Relaxed crystal structures

Os2TiSi (Fm-3m), relaxed in r2SCAN:
{"group": "Fm-3m", "cell": {"a": 6.003}, "sites": [["Ti", "4a", 0, 0, 0], ["Si", "4b", 0.5, 0.5, 0.5], ["Os", "8c", 0.25, 0.25, 0.25]]}

HfTiOs2 (P4/mmm), relaxed in r2SCAN:
{"group": "P4/mmm", "cell": {"a": 4.476, "c": 3.173}, "sites": [["Ti", "1a", 0, 0, 0], ["Hf", "1c", 0.5, 0.5, 0], ["Os", "2e", 0, 0.5, 0.5]]}

ZrTiOs2 (P4/mmm), relaxed in r2SCAN:
{"group": "P4/mmm", "cell": {"a": 3.174, "c": 6.383}, "sites": [["Ti", "1a", 0, 0, 0], ["Zr", "1b", 0, 0, 0.5], ["Os", "2h", 0.5, 0.5, 0.2355]]}
